Relaxed structures from a DFT study of the reaction O-H* + Zr(NMe2)4 → O-Zr(NMe2)3* + HNMe2 (first ligand exchange) on α-cristobalite SiO2(101) with 4.9 single silanols per nm²

They can include metastable forms and reference structures, such as a clean host or a free molecule. Learned potentials proposed many of the starting structures, and made any amorphous part.

A slab (C8H40N4O64Si32Zr), relaxed in r2SCAN+rVV10 with the first 40 atoms held:
149
Lattice="12.8567 0 0 -2.0524 12.6918 0 0 0 27.5" pbc="T T F"
H 7.08 2.814 6
H 3.353 5.987 6
H -0.375 9.16 6
H 8.755 12.333 6
H 1.73 0.184 6.474
H 10.859 3.357 6.474
H 7.132 6.53 6.474
H 3.405 9.703 6.474
O 5.86 1.102 7.332
O 2.133 4.275 7.332
O 11.262 7.448 7.332
O 7.535 10.621 7.332
Si 6.589 2.542 7.355
Si 2.862 5.715 7.355
Si -0.866 8.888 7.355
Si 8.264 12.061 7.355
Si 2.254 0.295 7.843
O 9.267 0.518 7.773
Si 11.383 3.467 7.843
O 5.539 3.691 7.773
Si 7.656 6.64 7.843
O 1.812 6.864 7.773
Si 3.929 9.813 7.843
O 10.941 10.037 7.773
O 0 2.816 7.898
O 9.129 5.989 7.898
O 5.402 9.162 7.898
O 1.675 12.335 7.898
Si 5.232 0.017 8.345
O 2.383 1.84 8.29
Si 1.505 3.19 8.345
O 11.512 5.013 8.29
Si 10.634 6.363 8.345
O 7.785 8.186 8.29
Si 6.907 9.536 8.345
O 4.058 11.358 8.29
O 7.806 2.577 8.414
O 4.078 5.75 8.414
O 0.351 8.923 8.414
O 9.481 12.096 8.414
Si 9.106 1.721 8.849
O 10.406 2.677 8.865
Si 5.375 4.891 8.861
O 6.681 5.844 8.865
Si 1.65 8.073 8.866
O 2.964 9.01 8.86
Si 10.776 11.236 8.851
O -0.778 12.191 8.864
O 5.306 0.653 9.817
O 1.521 3.812 9.835
O 10.659 6.988 9.829
O 6.938 10.16 9.83
O 10.521 10.655 10.335
O 8.921 1.147 10.351
O 5.17 4.35 10.374
O 1.446 7.594 10.399
O 1.755 11.626 11.114
Si 4.565 0.352 11.218
O 0.003 2.184 11.248
O 9.15 5.338 11.225
O 5.495 8.459 11.239
Si 0.849 3.568 11.277
Si 9.961 6.743 11.253
Si 6.259 9.889 11.257
O 3.556 1.585 11.483
O -0.121 4.816 11.617
O 8.947 7.96 11.567
O 5.217 11.083 11.576
Si 9.362 1.364 11.891
Si 5.578 4.511 11.934
Si 11.039 10.857 11.857
Si 1.864 7.834 11.954
O -0.349 10.25 12.024
O 10.824 0.772 12.201
O 7.074 3.958 12.194
O 3.335 7.204 12.199
O -1.725 12.427 12.228
O 9.436 2.928 12.283
O 5.72 0.38 12.371
Si 12.386 1.122 12.386
O 1.996 3.507 12.417
Si 8.628 4.322 12.382
O 5.635 6.067 12.385
O 11.097 6.741 12.403
Si 4.893 7.498 12.408
O 1.976 9.366 12.438
O 7.401 9.931 12.404
Si 1.149 10.792 12.412
Si 3.31 2.599 12.722
Si 8.735 9.068 12.729
Si 4.998 12.233 12.686
O 8.301 0.552 12.811
O 4.558 3.641 12.844
Si -0.401 5.932 12.755
O 9.994 10.071 12.829
O 0.817 6.984 12.863
O 1.268 11.706 13.687
O 8.889 5.026 13.835
O 5.148 8.276 13.836
H 3.123 0.714 13.917
O -0.194 1.775 13.856
O 3.024 1.707 14.046
H 9.808 5.002 14.139
O 8.401 8.3 14.133
H 4.885 10.463 14.051
O 4.815 11.431 14.126
H 0.725 1.705 14.155
O -0.739 5.191 14.171
H 8.698 7.385 14.209
H 6.061 8.248 14.159
H 6.401 2.339 14.297
H -0.359 4.315 14.307
H 8.9 2.21 14.868
H 2.262 11.47 14.976
H 5.279 1.446 15.314
C 6.216 2.024 15.331
H 3.333 9.364 15.448
H 7.209 11.897 15.412
H 7.759 10.226 15.463
H 1.582 9.397 15.704
N 7.31 1.237 15.863
C 8.57 1.941 15.88
H 6.025 2.926 15.93
N 2.55 11.266 15.972
C 2.538 9.792 16.062
C 7.348 11.036 16.077
H 9.35 1.332 16.34
H 0.486 11.461 16.374
Zr 4.67 12.084 16.437
H 8.488 2.874 16.455
H 3.498 0.231 16.664
N 6.093 10.643 16.701
H 8.112 11.311 16.82
C 1.439 11.836 16.759
H 6.641 8.624 16.935
H 2.679 9.475 17.098
C 6.238 9.465 17.519
H 1.546 11.574 17.81
H 5.274 9.149 17.923
H 6.275 1.946 18.247
H 6.921 9.629 18.366
N 4.111 12.549 18.366
H 3.866 10.519 18.876
C 6.007 1.167 18.961
H 4.97 1.343 19.29
C 3.808 11.514 19.329
H 6.647 1.282 19.848
H 2.797 11.624 19.751
H 4.511 11.525 20.175

A slab (C8H40N4O64Si32Zr), relaxed in r2SCAN+rVV10 with the first 40 atoms held:
149
Lattice="12.8567 0 0 -2.0524 12.6918 0 0 0 27.5" pbc="T T F"
H 7.08 2.814 6
H 3.353 5.987 6
H -0.375 9.16 6
H 8.755 12.333 6
H 1.73 0.184 6.474
H 10.859 3.357 6.474
H 7.132 6.53 6.474
H 3.405 9.703 6.474
O 5.86 1.102 7.332
O 2.133 4.275 7.332
O 11.262 7.448 7.332
O 7.535 10.621 7.332
Si 6.589 2.542 7.355
Si 2.862 5.715 7.355
Si -0.866 8.888 7.355
Si 8.264 12.061 7.355
Si 2.254 0.295 7.843
O 9.267 0.518 7.773
Si 11.383 3.467 7.843
O 5.539 3.691 7.773
Si 7.656 6.64 7.843
O 1.812 6.864 7.773
Si 3.929 9.813 7.843
O 10.941 10.037 7.773
O 0 2.816 7.898
O 9.129 5.989 7.898
O 5.402 9.162 7.898
O 1.675 12.335 7.898
Si 5.232 0.017 8.345
O 2.383 1.84 8.29
Si 1.505 3.19 8.345
O 11.512 5.013 8.29
Si 10.634 6.363 8.345
O 7.785 8.186 8.29
Si 6.907 9.536 8.345
O 4.058 11.358 8.29
O 7.806 2.577 8.414
O 4.078 5.75 8.414
O 0.351 8.923 8.414
O 9.481 12.096 8.414
Si 9.105 1.72 8.849
O 10.406 2.677 8.865
Si 5.376 4.891 8.86
O 6.682 5.843 8.866
Si 1.649 8.073 8.865
O 2.965 9.009 8.861
Si 10.775 11.236 8.85
O -0.778 12.191 8.864
O 5.313 0.645 9.822
O 1.525 3.812 9.834
O 10.653 6.986 9.832
O 6.945 10.165 9.827
O 8.918 1.143 10.35
O 10.518 10.654 10.332
O 5.169 4.35 10.375
O 1.436 7.597 10.398
O 1.764 11.611 11.114
Si 4.578 0.335 11.225
O 0.012 2.175 11.24
O 9.168 5.322 11.235
O 5.517 8.437 11.213
Si 0.857 3.559 11.276
Si 9.969 6.733 11.263
Si 6.269 9.874 11.251
O 3.571 1.569 11.494
O -0.115 4.803 11.621
O 8.952 7.942 11.598
O 5.212 11.053 11.58
Si 9.364 1.344 11.891
Si 5.582 4.505 11.934
Si 1.866 7.829 11.949
Si 11.043 10.852 11.852
O -0.346 10.238 12.008
O 10.831 0.759 12.185
O 7.079 3.953 12.187
O 3.341 7.2 12.167
O -1.713 12.422 12.225
O 9.43 2.906 12.295
O 5.729 0.347 12.384
Si 12.391 1.113 12.377
O 2.005 3.495 12.413
Si 8.634 4.307 12.386
O 5.637 6.059 12.393
O 11.112 6.733 12.406
Si 4.897 7.491 12.383
O 1.977 9.357 12.448
O 7.407 9.921 12.399
Si 1.147 10.782 12.409
Si 3.32 2.59 12.724
Si 8.742 9.069 12.744
Si 5.009 12.2 12.697
O 8.311 0.518 12.809
O 4.567 3.633 12.846
Si -0.389 5.922 12.758
O 10.001 10.072 12.829
O 0.832 6.971 12.863
O 1.245 11.702 13.681
O -0.193 1.77 13.848
O 8.889 5.005 13.843
O 5.137 8.29 13.804
H 3.115 0.711 13.914
H 4.868 10.408 14.012
O 3.036 1.703 14.053
H 9.807 4.983 14.15
H 6.045 8.259 14.139
O 4.826 11.375 14.131
H 0.724 1.696 14.152
H 6.518 2.326 14.213
O -0.718 5.185 14.178
O 8.408 8.335 14.164
H -0.346 4.306 14.309
H 8.721 7.428 14.264
H 8.939 2.335 14.928
H 2.208 11.59 14.975
H 5.364 1.441 15.2
C 6.301 2.019 15.243
H 3.125 9.491 15.472
N 7.378 1.238 15.815
H 6.089 2.928 15.827
C 8.618 1.967 15.911
H 1.45 9.628 16.005
N 2.527 11.455 15.976
H 6.979 8.915 16.235
C 2.465 9.996 16.181
H 9.414 1.331 16.302
H 5.208 8.912 16.297
H 0.499 11.802 16.449
Zr 4.69 12.112 16.414
H 3.611 0.518 16.631
H 8.516 2.841 16.571
C 6.107 9.279 16.798
C 1.49 12.131 16.777
N 6.099 10.719 16.892
H 8.19 11.022 17.06
H 2.76 9.739 17.203
C 7.256 11.225 17.602
H 7.181 12.309 17.743
H 6.145 8.81 17.794
H 1.628 11.909 17.835
H 5.877 1.931 18.034
N 4.193 12.584 18.371
H 7.34 10.778 18.603
C 5.802 1.189 18.831
H 4.509 10.645 19.113
H 4.756 1.171 19.179
C 4.121 11.613 19.441
H 6.41 1.544 19.678
H 3.089 11.463 19.8
H 4.712 11.932 20.313

A slab (C8H40N4O64Si32Zr), relaxed in r2SCAN+rVV10 with the first 40 atoms held:
149
Lattice="12.8567 0 0 -2.0524 12.6918 0 0 0 27.5" pbc="T T F"
H 7.08 2.814 6
H 3.353 5.987 6
H -0.375 9.16 6
H 8.755 12.333 6
H 1.73 0.184 6.474
H 10.859 3.357 6.474
H 7.132 6.53 6.474
H 3.405 9.703 6.474
O 5.86 1.102 7.332
O 2.133 4.275 7.332
O 11.262 7.448 7.332
O 7.535 10.621 7.332
Si 6.589 2.542 7.355
Si 2.862 5.715 7.355
Si -0.866 8.888 7.355
Si 8.264 12.061 7.355
Si 2.254 0.295 7.843
O 9.267 0.518 7.773
Si 11.383 3.467 7.843
O 5.539 3.691 7.773
Si 7.656 6.64 7.843
O 1.812 6.864 7.773
Si 3.929 9.813 7.843
O 10.941 10.037 7.773
O 0 2.816 7.898
O 9.129 5.989 7.898
O 5.402 9.162 7.898
O 1.675 12.335 7.898
Si 5.232 0.017 8.345
O 2.383 1.84 8.29
Si 1.505 3.19 8.345
O 11.512 5.013 8.29
Si 10.634 6.363 8.345
O 7.785 8.186 8.29
Si 6.907 9.536 8.345
O 4.058 11.358 8.29
O 7.806 2.577 8.414
O 4.078 5.75 8.414
O 0.351 8.923 8.414
O 9.481 12.096 8.414
Si 9.111 1.721 8.85
Si 10.775 11.236 8.845
O 10.404 2.684 8.863
Si 5.374 4.889 8.868
O 6.68 5.845 8.862
Si 1.651 8.073 8.862
O 2.961 9.017 8.862
O -0.776 12.186 8.865
O 5.307 0.632 9.825
O 1.508 3.834 9.819
O 10.629 6.989 9.834
O 6.936 10.177 9.821
O 10.513 10.632 10.318
O 8.974 1.137 10.356
O 5.177 4.346 10.38
O 1.448 7.614 10.402
Si 4.536 0.465 11.228
O 5.463 8.495 11.217
Si 6.228 9.922 11.236
O 1.657 11.761 11.221
O -0.024 2.25 11.265
Si 0.842 3.627 11.271
O 9.093 5.39 11.267
Si 9.932 6.777 11.267
O 3.59 1.739 11.423
O 5.184 11.127 11.525
O -0.131 4.89 11.57
O 8.939 8.013 11.59
Si 10.999 10.888 11.838
Si 9.386 1.393 11.901
Si 5.547 4.518 11.954
Si 1.855 7.859 11.956
O -0.396 10.257 12.049
O -1.723 12.461 12.142
O 7.044 3.969 12.24
O 3.324 7.251 12.226
O 10.843 0.836 12.303
O 9.42 2.964 12.254
O 5.688 0.415 12.392
Si 12.428 1.169 12.412
O 1.984 3.602 12.398
Si 8.597 4.342 12.407
O 5.625 6.093 12.351
O 11.072 6.772 12.415
Si 4.892 7.523 12.396
O 1.96 9.412 12.419
O 7.358 9.979 12.391
Si 1.094 10.788 12.401
Si 4.986 12.268 12.645
Si -0.414 5.97 12.739
Si 8.696 9.131 12.735
O 8.285 0.587 12.79
Si 3.256 2.627 12.774
O 9.946 10.148 12.83
O 4.523 3.692 12.882
O 0.791 7.042 12.864
O 5.169 8.304 13.814
O 1.198 11.578 13.811
H 0.989 12.553 13.833
O -0.015 1.741 13.873
O 8.88 4.993 13.88
H 0.956 1.709 14.048
O 2.938 1.669 13.979
H 4.772 10.497 14.036
O -0.73 5.208 14.147
H 6.09 8.307 14.116
O 4.808 11.469 14.087
H 9.809 4.984 14.153
O 8.34 8.412 14.158
H -0.26 4.385 14.319
H 8.72 7.542 14.322
H 8.127 11.848 14.535
H 6.665 2.049 14.732
H 4.917 0.465 14.81
H 9.988 1.555 14.98
H 5.138 2.796 15.228
C 5.908 2.079 15.519
H 3.256 8.897 15.537
H 7.27 10.702 15.566
C 7.77 11.68 15.56
N 5.32 0.735 15.711
H 2.752 10.536 15.912
N 8.916 0.043 15.981
C 9.543 1.343 15.962
H 3.402 1.436 16.233
H 8.819 2.133 16.175
H 8.646 11.602 16.219
C 3.314 9.677 16.309
Zr 5.006 12.037 16.389
H 6.368 2.402 16.455
H 5.484 8.088 16.454
N 4.686 10.038 16.607
C 4.183 0.803 16.657
H 10.351 1.414 16.704
H 1.729 12.493 16.816
C 5.467 8.948 17.138
H 2.775 9.317 17.198
H 6.498 9.263 17.314
H 4.542 1.195 17.607
H 5.06 8.594 18.097
H 8.003 1.645 18.252
N 4.721 12.633 18.345
H 3.467 11.023 18.844
C 7.329 1.135 18.943
H 6.545 1.85 19.244
C 3.876 11.932 19.289
H 3.031 12.553 19.626
H 7.907 0.897 19.848
H 4.438 11.643 20.189

A slab (C8H40N4O64Si32Zr), relaxed in r2SCAN+rVV10 with the first 40 atoms held:
149
Lattice="12.8567 0 0 -2.0524 12.6918 0 0 0 27.5" pbc="T T F"
H 7.08 2.814 6
H 3.353 5.987 6
H -0.375 9.16 6
H 8.755 12.333 6
H 1.73 0.184 6.474
H 10.859 3.357 6.474
H 7.132 6.53 6.474
H 3.405 9.703 6.474
O 5.86 1.102 7.332
O 2.133 4.275 7.332
O 11.262 7.448 7.332
O 7.535 10.621 7.332
Si 6.589 2.542 7.355
Si 2.862 5.715 7.355
Si -0.866 8.888 7.355
Si 8.264 12.061 7.355
Si 2.254 0.294 7.843
O 9.266 0.518 7.774
Si 11.383 3.467 7.843
O 5.539 3.691 7.774
Si 7.656 6.64 7.843
O 1.812 6.864 7.774
Si 3.929 9.813 7.843
O 10.942 10.037 7.774
O 0 2.816 7.898
O 9.129 5.989 7.898
O 5.402 9.162 7.898
O 1.675 12.335 7.898
Si 5.232 0.017 8.345
O 2.383 1.84 8.29
Si 1.505 3.19 8.345
O 11.512 5.013 8.29
Si 10.634 6.363 8.345
O 7.785 8.186 8.29
Si 6.907 9.536 8.345
O 4.058 11.358 8.29
O 7.806 2.577 8.414
O 4.078 5.75 8.414
O 0.351 8.923 8.414
O 9.48 12.096 8.414
Si 9.101 1.72 8.844
Si 5.38 4.89 8.849
O 10.41 2.669 8.866
O 6.679 5.849 8.863
Si 1.651 8.067 8.858
O 2.954 9.019 8.863
Si 10.776 11.239 8.853
O -0.775 12.19 8.866
O 5.267 0.641 9.83
O 1.544 3.805 9.838
O 10.679 7.01 9.821
O 6.92 10.17 9.829
O 8.861 1.15 10.331
O 5.21 4.28 10.334
O 1.471 7.517 10.37
O 10.54 10.691 10.355
O 9.246 5.321 11.213
Si 4.628 0.407 11.289
O 0.125 2.149 11.302
Si 0.919 3.562 11.3
Si 10.017 6.743 11.26
O 5.475 8.551 11.301
Si 6.278 9.955 11.293
O 1.774 11.692 11.288
O 3.607 1.622 11.601
O -0.102 4.77 11.629
O 8.988 7.934 11.608
O 5.296 11.18 11.642
Si 9.398 1.347 11.839
Si 5.709 4.523 11.855
Si 1.951 7.716 11.908
Si 11.062 10.849 11.878
O 10.859 0.668 11.968
O -0.318 10.228 12.008
O 7.181 3.91 12.113
O 3.42 7.094 12.145
O 9.579 2.908 12.225
O 5.821 6.097 12.167
Si 12.369 1.084 12.347
Si 8.73 4.277 12.346
O 2.037 9.27 12.339
O -1.694 12.401 12.342
O 5.791 0.449 12.407
O 2.077 3.576 12.427
O 11.175 6.75 12.391
Si 4.974 7.455 12.388
O 7.47 9.947 12.389
Si 1.197 10.654 12.393
O 8.376 0.624 12.85
Si 3.425 2.735 12.764
O 4.664 3.772 12.83
Si -0.353 5.903 12.756
Si 8.765 9.059 12.753
Si 5.063 12.287 12.804
O 0.904 6.913 12.855
O 10.052 10.037 12.852
O 12.453 1.833 13.801
O 8.957 4.957 13.816
O 1.287 11.39 13.83
O 5.186 7.993 13.9
H 9.874 4.953 14.127
H 3.199 1.054 14.213
O 3.291 2.016 14.211
O -0.699 5.182 14.181
H 6.083 8.235 14.163
O 8.433 8.333 14.174
O 4.89 11.537 14.208
H -0.314 4.309 14.313
H 8.686 7.407 14.256
H 12.193 1.316 14.567
H 1.553 10.888 14.667
H 2.462 8.515 14.9
H 4.497 11.997 15.002
H 7.119 1.566 15.217
H 3.805 9.598 15.238
H 5.386 1.812 15.465
H 1.315 1.326 15.678
C 2.92 9.141 15.674
H 0.136 9.174 15.834
H -0.745 12.259 15.874
C 6.309 1.503 15.958
N 1.994 10.162 16.143
C 1.474 0.513 16.397
N 6.189 0.15 16.493
H 3.225 8.47 16.49
H 6.214 12.434 16.47
C 0.749 9.589 16.646
H 6.543 2.23 16.749
H 3.094 2.658 16.764
N 2.815 0.568 16.932
H 0.138 10.353 17.147
Zr 2.323 11.978 17.11
H 0.719 0.607 17.192
C 5.366 12.439 17.168
H 0.936 8.788 17.373
C 3.134 1.859 17.514
H 5.276 11.427 17.571
H 4.153 1.856 17.93
H 7.663 0.423 17.999
H 2.453 2.114 18.338
H 3.703 9.869 18.56
N 2.521 11.528 19.101
C 3.308 10.364 19.454
H 3.398 0.337 19.973
H 2.708 9.618 19.996
H 4.165 10.625 20.092
C 1.942 12.162 20.263
H 1.285 11.474 20.815
H 2.716 12.504 20.966

A slab (C6H33N3O64Si32Zr), relaxed in r2SCAN+rVV10 with the first 40 atoms held:
139
Lattice="12.8567 0 0 -2.0524 12.6918 0 0 0 27.5" pbc="T T F"
H 7.08 2.814 6
H 3.353 5.987 6
H -0.375 9.16 6
H 8.755 12.333 6
H 1.73 0.184 6.474
H 10.859 3.357 6.474
H 7.132 6.53 6.474
H 3.405 9.703 6.474
O 5.86 1.102 7.332
O 2.133 4.275 7.332
O 11.262 7.448 7.332
O 7.535 10.621 7.332
Si 6.589 2.542 7.355
Si 2.862 5.715 7.355
Si -0.866 8.888 7.355
Si 8.264 12.061 7.355
Si 2.254 0.295 7.843
O 9.267 0.518 7.773
Si 11.383 3.467 7.843
O 5.539 3.691 7.773
Si 7.656 6.64 7.843
O 1.812 6.864 7.773
Si 3.929 9.813 7.843
O 10.941 10.037 7.773
O 0 2.816 7.898
O 9.129 5.989 7.898
O 5.402 9.162 7.898
O 1.675 12.335 7.898
Si 5.232 0.017 8.345
O 2.383 1.84 8.29
Si 1.505 3.19 8.345
O 11.512 5.013 8.29
Si 10.634 6.363 8.345
O 7.785 8.186 8.29
Si 6.907 9.536 8.345
O 4.058 11.358 8.29
O 7.806 2.577 8.414
O 4.078 5.75 8.414
O 0.351 8.923 8.414
O 9.481 12.096 8.414
Si 9.107 1.72 8.852
O 10.407 2.677 8.864
Si 5.378 4.892 8.852
O 6.68 5.849 8.863
Si 1.651 8.063 8.851
O 2.952 9.021 8.863
Si 10.779 11.238 8.852
O -0.776 12.193 8.864
O 5.229 0.682 9.815
O 1.524 3.829 9.823
O 10.658 7.002 9.825
O 6.912 10.186 9.825
O 1.471 7.458 10.338
O 10.571 10.661 10.347
O 8.938 1.143 10.356
O 5.199 4.318 10.351
O 9.198 5.342 11.242
O 5.477 8.512 11.241
O 1.728 11.71 11.21
Si 4.548 0.441 11.258
O 0.076 2.167 11.253
Si 0.858 3.587 11.268
Si 9.987 6.757 11.265
Si 6.261 9.927 11.273
O 3.552 1.65 11.636
O -0.165 4.797 11.592
O 8.969 7.965 11.597
O 5.232 11.116 11.654
Si 9.413 1.36 11.89
Si 5.667 4.531 11.887
Si 1.94 7.698 11.871
Si 11.079 10.856 11.875
O 7.138 3.917 12.147
O 3.411 7.088 12.147
O -0.311 10.232 12.078
O 10.879 0.754 12.172
O 2.064 9.267 12.197
O 9.516 2.925 12.268
O 5.797 6.099 12.256
Si 1.233 10.65 12.349
O -1.661 12.421 12.257
O 5.748 0.465 12.352
Si 12.436 1.117 12.392
O 2.008 3.622 12.399
Si 8.683 4.302 12.38
O 11.143 6.777 12.398
Si 4.957 7.47 12.376
O 7.431 9.956 12.39
Si -0.383 5.92 12.74
Si 8.752 9.089 12.744
Si 5.004 12.3 12.724
O 8.345 0.574 12.827
Si 3.332 2.772 12.801
O 4.614 3.767 12.84
O 0.883 6.923 12.826
O 10.028 10.076 12.835
O 8.912 4.985 13.845
O 5.194 8.155 13.84
O 1.519 11.295 13.775
O -0.166 1.782 13.859
H 0.753 1.778 14.168
O 3.001 2.123 14.231
H 9.822 4.949 14.173
O -0.723 5.202 14.164
H 6.11 8.14 14.151
O 8.394 8.368 14.163
O 4.626 11.671 14.203
H -0.308 4.351 14.339
H 8.762 7.49 14.315
H 4.949 10.787 14.42
H 6.38 1.544 14.495
H 3.718 1.682 14.82
H -0.374 12.444 15.112
H 5.776 2.926 15.39
C 6.019 1.858 15.472
Zr 2.419 11.704 15.519
N 4.84 1.096 15.885
H 3.678 8.218 15.937
H 2.041 8.886 15.882
H -1.291 11.299 16.098
C -0.51 12.073 16.131
H 6.843 1.763 16.191
C 2.989 8.912 16.433
N 3.52 10.264 16.469
H 1.157 0.21 16.744
H 5.554 9.725 16.711
N 0.735 11.546 16.658
H 4.061 2.765 16.934
C 4.304 1.707 17.107
C 4.778 10.358 17.171
H 5.144 11.389 17.17
H 3.399 1.194 17.428
H 2.786 8.533 17.445
H 5.032 1.672 17.929
H -0.189 10.193 17.99
C 0.565 10.994 17.982
H 4.685 10.037 18.218
H 1.508 10.584 18.348
H 0.227 11.76 18.697

A slab (C6H33N3O64Si32Zr), relaxed in r2SCAN+rVV10 with the first 40 atoms held:
139
Lattice="12.8567 0 0 -2.0524 12.6918 0 0 0 27.5" pbc="T T F"
H 7.08 2.814 6
H 3.353 5.987 6
H -0.375 9.16 6
H 8.755 12.333 6
H 1.73 0.184 6.474
H 10.859 3.357 6.474
H 7.132 6.53 6.474
H 3.405 9.703 6.474
O 5.86 1.102 7.332
O 2.133 4.275 7.332
O 11.262 7.448 7.332
O 7.535 10.621 7.332
Si 6.589 2.542 7.355
Si 2.862 5.715 7.355
Si -0.866 8.888 7.355
Si 8.264 12.061 7.355
Si 2.254 0.295 7.843
O 9.267 0.518 7.773
Si 11.383 3.467 7.843
O 5.539 3.691 7.773
Si 7.656 6.64 7.843
O 1.812 6.864 7.773
Si 3.929 9.813 7.843
O 10.941 10.037 7.773
O 0 2.816 7.898
O 9.129 5.989 7.898
O 5.402 9.162 7.898
O 1.675 12.335 7.898
Si 5.232 0.017 8.345
O 2.383 1.84 8.29
Si 1.505 3.19 8.345
O 11.512 5.013 8.29
Si 10.634 6.363 8.345
O 7.785 8.186 8.29
Si 6.907 9.536 8.345
O 4.058 11.358 8.29
O 7.806 2.577 8.414
O 4.078 5.75 8.414
O 0.351 8.923 8.414
O 9.481 12.096 8.414
Si 9.105 1.72 8.852
O 10.406 2.675 8.864
Si 5.379 4.894 8.851
O 6.68 5.851 8.861
Si 1.65 8.066 8.856
O 2.955 9.018 8.863
Si 10.779 11.237 8.852
O -0.776 12.193 8.864
O 5.291 0.66 9.814
O 1.534 3.789 9.849
O 10.647 6.997 9.826
O 6.893 10.186 9.826
O 5.195 4.33 10.349
O 10.564 10.659 10.345
O 8.915 1.151 10.356
O 1.448 7.508 10.359
Si 4.517 0.436 11.204
O -0.018 2.169 11.23
O 9.148 5.352 11.235
O 1.7 11.703 11.162
Si 0.854 3.542 11.291
Si 9.959 6.756 11.259
O 5.441 8.53 11.254
Si 6.227 9.944 11.271
O 3.532 1.678 11.455
O -0.118 4.795 11.617
O 8.952 7.974 11.588
O 5.199 11.145 11.634
Si 9.343 1.378 11.9
Si 5.61 4.543 11.899
Si 1.896 7.751 11.899
Si 11.043 10.867 11.879
O -0.341 10.273 12.113
O 10.797 0.753 12.21
O 7.085 3.944 12.184
O 3.36 7.127 12.164
O 9.461 2.943 12.273
O 5.727 6.111 12.282
O 2.019 9.313 12.269
O -1.731 12.437 12.255
O 5.651 0.472 12.378
Si 12.354 1.125 12.375
Si 8.633 4.325 12.386
O 11.115 6.747 12.39
Si 4.907 7.496 12.394
O 7.399 9.966 12.385
Si 1.202 10.714 12.371
O 1.945 3.446 12.485
Si -0.395 5.922 12.746
Si 8.717 9.093 12.737
Si 4.936 12.312 12.718
O 8.252 0.614 12.826
Si 3.349 2.643 12.765
O 4.532 3.763 12.801
O 0.836 6.964 12.842
O 9.991 10.084 12.834
O -0.225 1.8 13.843
O 8.884 5.021 13.843
O 1.47 11.456 13.753
O 5.124 8.196 13.853
H 0.721 1.897 14.021
O 3.297 1.762 14.086
H 9.798 4.997 14.157
O -0.732 5.196 14.17
H 6.037 8.214 14.173
O 8.366 8.361 14.151
O 4.529 11.681 14.175
H -0.393 4.303 14.286
H 8.684 7.458 14.268
H 4.566 10.727 14.311
H -0.811 12.328 15.046
Zr 4.363 0.119 15.061
H 6.371 3.366 15.124
H 1.675 9.772 15.416
H 4.653 3.183 15.501
H 7.902 1.534 15.563
N 5.8 1.435 15.803
C 5.655 2.884 15.806
H 2.25 1.579 15.926
C -0.645 12.421 16.118
C 7.146 1.104 16.239
H 7.3 0.028 16.273
N 2.491 0.697 16.37
C 2.162 9.944 16.375
H 3.01 9.247 16.456
N 2.606 11.322 16.498
H -0.339 11.451 16.509
H 0.476 0.038 16.602
H 5.848 3.287 16.812
H 7.342 1.513 17.241
H 1.457 9.669 17.177
C 2.694 0.917 17.807
C 3.25 11.498 17.784
H 4.162 10.885 17.862
H 3.527 12.539 17.949
H 3.508 1.626 17.955
H 1.783 1.298 18.281
H 0.914 12.664 18.271
H 2.597 11.181 18.615
